Relaxed structures: P63/mmc TaS2(0001) on Cmcm ZrSi2(010)

16 cells of TaS2(0001) on 11 of ZrSi2(010), with [5-720] along [301]; the film is strained by −0.1% and −2.9% in the plane and +1.3% along its normal. The learned potential PET-MAD placed the film on the substrate, for up to three pairs of terminations. DFT then relaxed up to 6 Å on each side of the interface, with the rest of the substrate held and the rest of the film rigid, and the same atoms of each slab alone.

The interface (64 S, 88 Si, 32 Ta and 44 Zr atoms), relaxed in r2SCAN+rVV10:
228
Lattice="3.6636 11.0461 0 -10.9909 7.3641 0 0 0 38.4" pbc="T T F"
Si -4.578 3.683 7.157
Si -0.914 3.683 7.157
Si -6.416 5.518 7.156
Si -2.753 5.518 7.156
Si 0.911 5.518 7.156
Si -8.241 7.365 7.157
Si -4.578 7.365 7.157
Si -0.914 7.365 7.157
Si -10.08 9.2 7.156
Si -6.416 9.2 7.156
Si -2.753 9.2 7.156
Si 0.911 9.2 7.156
Si -8.241 11.047 7.157
Si -4.578 11.047 7.157
Si -0.914 11.047 7.157
Si 2.749 11.047 7.157
Si -6.416 12.882 7.156
Si -2.753 12.882 7.156
Si 0.911 12.882 7.156
Si -8.241 14.729 7.157
Si -4.578 14.729 7.157
Si -6.416 16.564 7.156
Zr -0.917 1.838 9.331
Zr -4.581 5.52 9.331
Zr -0.917 5.52 9.331
Zr -8.245 9.202 9.331
Zr -4.581 9.202 9.331
Zr -0.917 9.202 9.331
Zr 2.746 9.202 9.331
Zr -8.245 12.884 9.331
Zr -4.581 12.884 9.331
Zr -0.917 12.884 9.331
Zr -4.581 16.566 9.331
Si -2.749 3.68 10.072
Si 0.915 3.68 10.072
Si -10.076 7.362 10.072
Si -6.413 7.362 10.072
Si -2.749 7.362 10.072
Si 0.915 7.362 10.072
Si -6.413 11.044 10.072
Si -2.749 11.044 10.072
Si 0.915 11.044 10.072
Si -6.413 14.726 10.072
Si -2.749 14.726 10.072
Si -4.58 3.682 11.631
Si -0.916 3.682 11.631
Si -8.243 7.364 11.631
Si -4.58 7.364 11.631
Si -0.916 7.364 11.631
Si -8.243 11.046 11.631
Si -4.58 11.046 11.631
Si -0.916 11.046 11.631
Si 2.748 11.046 11.631
Si -8.243 14.728 11.631
Si -4.58 14.728 11.631
Zr -2.748 1.841 12.426
Zr -6.411 5.523 12.426
Zr -2.748 5.523 12.426
Zr 0.916 5.523 12.426
Zr -10.075 9.205 12.426
Zr -6.411 9.205 12.426
Zr -2.748 9.205 12.426
Zr 0.916 9.205 12.426
Zr -6.411 12.887 12.426
Zr -2.748 12.887 12.426
Zr -6.411 16.569 12.426
Si -0.916 1.841 14.564
Si -2.748 3.682 14.562
Si 0.916 3.682 14.562
Si -8.243 5.523 14.564
Si -4.58 5.523 14.564
Si -0.916 5.523 14.564
Si -10.075 7.364 14.562
Si -6.411 7.364 14.562
Si -2.748 7.364 14.562
Si 0.916 7.364 14.562
Si -8.243 9.205 14.564
Si -4.58 9.205 14.564
Si -0.916 9.205 14.564
Si 2.748 9.205 14.564
Si -6.411 11.046 14.562
Si -2.748 11.046 14.562
Si 0.916 11.046 14.562
Si -8.243 12.887 14.564
Si -4.58 12.887 14.564
Si -0.916 12.887 14.564
Si -6.411 14.728 14.562
Si -2.748 14.728 14.562
Zr -4.593 3.682 16.681
Zr -0.906 3.672 16.681
Zr -0.901 7.349 16.668
Zr -8.246 7.383 16.731
Zr -4.601 7.376 16.669
Zr -0.903 11.033 16.675
Zr 2.744 11.034 16.71
Zr -8.246 11.053 16.743
Zr -4.592 11.06 16.681
Zr -8.245 14.716 16.732
Zr -4.578 14.74 16.702
Si -2.744 5.514 17.435
Si -2.738 9.209 17.433
Si -6.421 5.556 17.502
Si -6.415 9.232 17.54
Si 0.915 9.173 17.527
Si -2.74 12.903 17.487
Si 0.913 12.86 17.488
Si 0.911 5.504 17.584
Si -10.094 9.204 17.585
Si -6.393 12.894 17.564
Si -6.402 16.568 17.554
Si -4.592 5.55 19
Si -4.57 9.223 19.012
Si -0.905 9.16 19.037
Si -0.903 12.853 19.037
Si -0.952 1.831 19.07
Si -0.939 5.514 19.057
Si -8.236 5.578 19.086
Si 2.764 9.159 19.06
Si -8.248 9.253 19.102
Si -8.213 12.862 19.101
Si -4.55 12.918 19.067
Zr -2.764 7.364 19.546
Zr -2.782 3.705 19.631
Zr -2.725 11.007 19.611
Zr -2.712 14.743 19.805
Zr -10.1 7.414 19.925
Zr -6.408 7.425 19.924
Zr 0.957 10.94 19.914
Zr -6.397 14.774 19.907
Zr 0.886 3.706 20.024
Zr 0.962 7.288 20.005
Zr -6.364 11.059 19.964
S -0.223 2.362 22.036
S -0.006 5.568 21.959
S -5.856 5.929 22.017
S -8.479 7.763 22.006
S 0.174 8.838 21.985
S -5.657 9.208 21.973
S 3.191 10.207 22.009
S -8.246 11.032 21.996
S -8.032 14.302 21.983
S -3.01 4.17 22.098
S -2.775 7.383 22.064
S -2.564 10.601 22.096
S 0.383 12.049 22.112
S -5.387 12.428 22.066
S -2.359 13.77 22.122
S -5.089 15.596 22.066
Ta 0.849 3.884 23.63
Ta -1.898 5.71 23.634
Ta 1.059 7.116 23.597
Ta -4.728 7.513 23.582
Ta -10.388 8.023 23.643
Ta -1.693 8.915 23.645
Ta -7.483 9.345 23.649
Ta 1.288 10.331 23.631
Ta -4.501 10.727 23.627
Ta -7.007 15.842 23.638
Ta -2.12 2.494 23.666
Ta -4.934 4.309 23.656
Ta -7.696 6.106 23.662
Ta -1.489 12.127 23.704
Ta -7.261 12.597 23.659
Ta -4.261 13.938 23.686
S -0.232 2.347 25.196
S -3.006 4.186 25.189
S -0.008 5.577 25.162
S -5.773 5.994 25.179
S -2.821 7.38 25.154
S -8.526 7.813 25.201
S 0.207 8.784 25.17
S -5.561 9.181 25.155
S 3.163 10.169 25.183
S -2.602 10.571 25.197
S -8.293 11.048 25.201
S 0.442 12.003 25.216
S -5.353 12.402 25.202
S -2.345 13.818 25.227
S -8.082 14.306 25.18
S -5.123 15.642 25.21
S -1.159 3.997 28.147
S -3.906 5.838 28.147
S -0.93 7.219 28.147
S -6.654 7.679 28.147
S 2.047 8.6 28.147
S -3.677 9.06 28.147
S -9.402 9.52 28.147
S -0.701 10.441 28.147
S -6.425 10.901 28.147
S 2.276 11.821 28.147
S -3.448 12.282 28.147
S -9.173 12.742 28.147
S -0.472 13.662 28.147
S -6.196 14.123 28.147
S -3.219 15.503 28.147
S -5.967 17.344 28.147
Ta -2.239 2.458 29.709
Ta 0.737 3.839 29.709
Ta -4.987 4.299 29.709
Ta -2.01 5.68 29.709
Ta -7.735 6.14 29.709
Ta 0.966 7.061 29.709
Ta -4.758 7.521 29.709
Ta -10.482 7.981 29.709
Ta -1.781 8.902 29.709
Ta -7.506 9.362 29.709
Ta 1.195 10.283 29.709
Ta -4.529 10.743 29.709
Ta -1.553 12.123 29.709
Ta -7.277 12.584 29.709
Ta -4.3 13.964 29.709
Ta -7.048 15.806 29.709
S -1.162 3.997 31.286
S -3.909 5.838 31.286
S -0.933 7.219 31.286
S -6.657 7.679 31.286
S 2.044 8.6 31.286
S -3.68 9.06 31.286
S -9.405 9.52 31.286
S -0.704 10.441 31.286
S -6.428 10.901 31.286
S 2.273 11.821 31.286
S -3.451 12.282 31.286
S -9.176 12.742 31.286
S -0.475 13.662 31.286
S -6.199 14.123 31.286
S -3.222 15.504 31.286
S -5.97 17.345 31.286

The strained slab of P63/mmc TaS2(0001) alone (64 S and 32 Ta atoms), relaxed in r2SCAN+rVV10:
96
Lattice="3.6636 11.0461 0 -10.9909 7.3641 0 0 0 22.4" pbc="T T F"
S -0.316 2.311 6.571
S -3.064 4.152 6.571
S -0.087 5.533 6.571
S -5.812 5.993 6.571
S -2.835 7.374 6.571
S -8.559 7.834 6.571
S 0.142 8.755 6.571
S -5.583 9.215 6.571
S 3.118 10.136 6.571
S -2.606 10.596 6.571
S -8.33 11.056 6.571
S 0.371 11.977 6.571
S -5.354 12.437 6.571
S -2.377 13.818 6.571
S -8.101 14.278 6.571
S -5.125 15.659 6.571
Ta -2.214 2.465 8.143
Ta 0.763 3.845 8.143
Ta -4.962 4.306 8.143
Ta -1.985 5.686 8.143
Ta -7.71 6.147 8.143
Ta 0.992 7.067 8.143
Ta -4.733 7.528 8.143
Ta -10.457 7.988 8.143
Ta -1.756 8.908 8.143
Ta -7.481 9.369 8.143
Ta 1.221 10.289 8.143
Ta -4.504 10.749 8.143
Ta -1.527 12.13 8.143
Ta -7.252 12.59 8.143
Ta -4.275 13.971 8.143
Ta -7.023 15.812 8.143
S -0.316 2.313 9.709
S -3.064 4.154 9.709
S -0.087 5.535 9.709
S -5.812 5.995 9.709
S -2.835 7.376 9.709
S -8.559 7.836 9.709
S 0.142 8.757 9.709
S -5.583 9.217 9.709
S 3.118 10.137 9.709
S -2.606 10.598 9.709
S -8.33 11.058 9.709
S 0.371 11.978 9.709
S -5.354 12.438 9.709
S -2.377 13.819 9.709
S -8.101 14.28 9.709
S -5.125 15.66 9.709
S -1.131 4.003 12.69
S -3.878 5.845 12.69
S -0.902 7.225 12.69
S -6.626 7.686 12.69
S 2.075 8.606 12.69
S -3.649 9.066 12.69
S -9.374 9.527 12.69
S -0.673 10.447 12.69
S -6.397 10.907 12.69
S 2.304 11.828 12.69
S -3.42 12.288 12.69
S -9.145 12.748 12.69
S -0.444 13.669 12.69
S -6.168 14.129 12.69
S -3.191 15.51 12.69
S -5.939 17.351 12.69
Ta -2.211 2.465 14.252
Ta 0.765 3.845 14.252
Ta -4.959 4.306 14.252
Ta -1.982 5.686 14.252
Ta -7.707 6.147 14.252
Ta 0.994 7.067 14.252
Ta -4.73 7.527 14.252
Ta -10.455 7.988 14.252
Ta -1.753 8.908 14.252
Ta -7.478 9.368 14.252
Ta 1.223 10.289 14.252
Ta -4.501 10.749 14.252
Ta -1.524 12.13 14.252
Ta -7.249 12.59 14.252
Ta -4.272 13.971 14.252
Ta -7.02 15.812 14.252
S -1.134 4.003 15.829
S -3.881 5.845 15.829
S -0.905 7.225 15.829
S -6.629 7.686 15.829
S 2.072 8.606 15.829
S -3.652 9.066 15.829
S -9.377 9.527 15.829
S -0.676 10.447 15.829
S -6.4 10.907 15.829
S 2.301 11.828 15.829
S -3.423 12.288 15.829
S -9.148 12.748 15.829
S -0.447 13.669 15.829
S -6.171 14.129 15.829
S -3.194 15.51 15.829
S -5.942 17.351 15.829

The interface (64 S, 88 Si, 32 Ta and 44 Zr atoms), relaxed in r2SCAN+rVV10:
228
Lattice="3.6636 11.0461 0 -10.9909 7.3641 0 0 0 38.4" pbc="T T F"
Si -0.919 1.839 7.046
Si -4.582 5.521 7.046
Si -0.919 5.521 7.046
Si -8.246 9.203 7.046
Si -4.582 9.203 7.046
Si -0.919 9.203 7.046
Si 2.745 9.203 7.046
Si -8.246 12.885 7.046
Si -4.582 12.885 7.046
Si -0.919 12.885 7.046
Si -4.582 16.567 7.046
Zr -2.751 3.681 7.635
Zr 0.913 3.681 7.635
Zr -10.078 7.363 7.635
Zr -6.414 7.363 7.635
Zr -2.751 7.363 7.635
Zr 0.913 7.363 7.635
Zr -6.414 11.045 7.635
Zr -2.751 11.045 7.635
Zr 0.913 11.045 7.635
Zr -6.414 14.727 7.635
Zr -2.751 14.727 7.635
Si -2.748 1.842 9.749
Si -6.412 5.524 9.749
Si -2.748 5.524 9.749
Si 0.916 5.524 9.749
Si -10.075 9.206 9.749
Si -6.412 9.206 9.749
Si -2.748 9.206 9.749
Si 0.916 9.206 9.749
Si -6.412 12.888 9.749
Si -2.748 12.888 9.749
Si -6.412 16.57 9.749
Si -4.581 3.683 9.752
Si -0.918 3.683 9.752
Si -8.245 7.365 9.752
Si -4.581 7.365 9.752
Si -0.918 7.365 9.752
Si -8.245 11.047 9.752
Si -4.581 11.047 9.752
Si -0.918 11.047 9.752
Si 2.746 11.047 9.752
Si -8.245 14.729 9.752
Si -4.581 14.729 9.752
Zr -0.916 1.841 11.9
Zr -8.243 5.523 11.9
Zr -4.58 5.523 11.9
Zr -0.916 5.523 11.9
Zr -8.243 9.205 11.9
Zr -4.58 9.205 11.9
Zr -0.916 9.205 11.9
Zr 2.748 9.205 11.9
Zr -8.243 12.887 11.9
Zr -4.58 12.887 11.9
Zr -0.916 12.887 11.9
Si -2.748 3.682 12.695
Si 0.916 3.682 12.695
Si -10.075 7.364 12.695
Si -6.411 7.364 12.695
Si -2.748 7.364 12.695
Si 0.916 7.364 12.695
Si -6.411 11.046 12.695
Si -2.748 11.046 12.695
Si 0.916 11.046 12.695
Si -6.411 14.728 12.695
Si -2.748 14.728 12.695
Si -4.58 3.682 14.236
Si -0.916 3.682 14.236
Si -8.243 7.364 14.236
Si -4.58 7.364 14.236
Si -0.916 7.364 14.236
Si -8.243 11.046 14.236
Si -4.58 11.046 14.236
Si -0.916 11.046 14.236
Si 2.748 11.046 14.236
Si -8.243 14.728 14.236
Si -4.58 14.728 14.236
Zr -2.748 1.841 15.031
Zr -6.411 5.523 15.031
Zr -2.748 5.523 15.031
Zr 0.916 5.523 15.031
Zr -10.075 9.205 15.031
Zr -6.411 9.205 15.031
Zr -2.748 9.205 15.031
Zr 0.916 9.205 15.031
Zr -6.411 12.887 15.031
Zr -2.748 12.887 15.031
Zr -6.411 16.569 15.031
Si 0.916 7.345 17.14
Si 0.92 11.053 17.142
Si -0.913 1.83 17.189
Si -2.748 3.685 17.174
Si 0.912 3.675 17.166
Si -0.913 5.511 17.178
Si -4.57 5.557 17.212
Si -10.077 7.362 17.193
Si -6.41 7.378 17.211
Si -2.752 7.375 17.194
Si -8.254 9.183 17.203
Si -4.571 9.232 17.233
Si -0.902 9.212 17.171
Si 2.743 9.186 17.184
Si -6.405 11.042 17.209
Si -2.748 11.068 17.201
Si -8.251 12.862 17.195
Si -4.578 12.891 17.234
Si -0.907 12.919 17.196
Si -6.409 14.714 17.21
Si -2.748 14.738 17.207
Si -4.59 16.557 17.215
Zr -0.931 3.646 19.278
Zr -4.554 3.781 19.341
Zr -0.903 7.328 19.259
Zr -8.27 11.006 19.29
Zr 2.704 11.016 19.305
Zr -0.892 11.097 19.262
Zr -8.302 14.68 19.297
Zr -8.26 7.326 19.358
Zr -4.552 7.468 19.402
Si 0.884 9.189 19.419
Zr -4.548 11.083 19.422
Zr -4.571 14.691 19.404
Si -6.4 5.571 19.675
Si -2.733 1.898 19.94
Si 0.896 5.413 20.024
Si -2.691 5.587 20.045
Si -2.625 9.248 20.046
Si -10.118 9.117 20.088
Si -6.47 9.259 20.092
Si -6.49 12.875 20.127
Si -2.632 12.919 20.074
Si -6.489 16.499 20.119
S -2.145 2.847 22.146
S -4.899 4.675 22.13
S 1.166 7.539 22.149
S 1.396 10.741 22.134
S 0.844 4.398 22.202
S -1.985 6.08 22.18
S -7.678 6.681 22.156
S -4.667 7.907 22.158
S -1.795 9.332 22.17
S -7.346 9.874 22.212
S -4.469 11.186 22.177
S -1.576 12.572 22.167
S -4.263 14.476 22.168
S -10.384 8.512 22.27
S -7.124 13.054 22.297
S -6.919 16.294 22.313
Ta -4.056 3.042 23.743
Ta -6.792 4.935 23.732
Ta -0.781 7.664 23.695
Ta -0.567 10.873 23.68
Ta -1.32 1.243 23.808
Ta -1.074 4.44 23.772
Ta 1.916 5.874 23.828
Ta -3.867 6.238 23.767
Ta -9.506 6.81 23.846
Ta -6.555 8.126 23.788
Ta 2.102 9.081 23.805
Ta -3.648 9.488 23.781
Ta -9.282 10.036 23.811
Ta -3.418 12.744 23.784
Ta -6.307 11.353 23.855
Ta -6.078 14.593 23.875
S -1.68 9.345 25.231
S -2.176 2.934 25.32
S 0.806 4.331 25.344
S -4.915 4.698 25.303
S -1.92 6.159 25.264
S -7.616 6.598 25.34
S 1.024 7.541 25.346
S -4.66 7.934 25.331
S 1.245 10.758 25.331
S -1.47 12.525 25.258
S -4.167 14.457 25.341
S -10.395 8.5 25.353
S -7.408 9.807 25.361
S -4.407 11.187 25.36
S -7.187 13.054 25.39
S -6.97 16.311 25.363
S -0.274 2.764 28.252
S -3.022 4.605 28.252
S -0.045 5.986 28.252
S -5.77 6.446 28.252
S -2.793 7.827 28.252
S -8.518 8.287 28.252
S 0.184 9.208 28.252
S -5.541 9.668 28.252
S 3.16 10.588 28.252
S -2.564 11.049 28.252
S -8.289 11.509 28.252
S 0.413 12.43 28.252
S -5.312 12.89 28.252
S -2.335 14.271 28.252
S -8.06 14.731 28.252
S -5.083 16.112 28.252
Ta -1.355 1.225 29.814
Ta -4.103 3.066 29.814
Ta -1.126 4.447 29.814
Ta -6.851 4.907 29.814
Ta 1.851 5.828 29.814
Ta -3.874 6.288 29.814
Ta -9.598 6.748 29.814
Ta -0.897 7.669 29.814
Ta -6.622 8.129 29.814
Ta 2.079 9.05 29.814
Ta -3.645 9.51 29.814
Ta -9.369 9.97 29.814
Ta -0.668 10.891 29.814
Ta -6.393 11.351 29.814
Ta -3.416 12.732 29.814
Ta -6.164 14.573 29.814
S -0.277 2.764 31.391
S -3.025 4.605 31.391
S -0.048 5.986 31.391
S -5.773 6.446 31.391
S -2.796 7.827 31.391
S -8.521 8.287 31.391
S 0.18 9.208 31.391
S -5.544 9.668 31.391
S 3.157 10.589 31.391
S -2.567 11.049 31.391
S -8.292 11.509 31.391
S 0.409 12.43 31.391
S -5.315 12.89 31.391
S -2.338 14.271 31.391
S -8.063 14.731 31.391
S -5.086 16.112 31.391
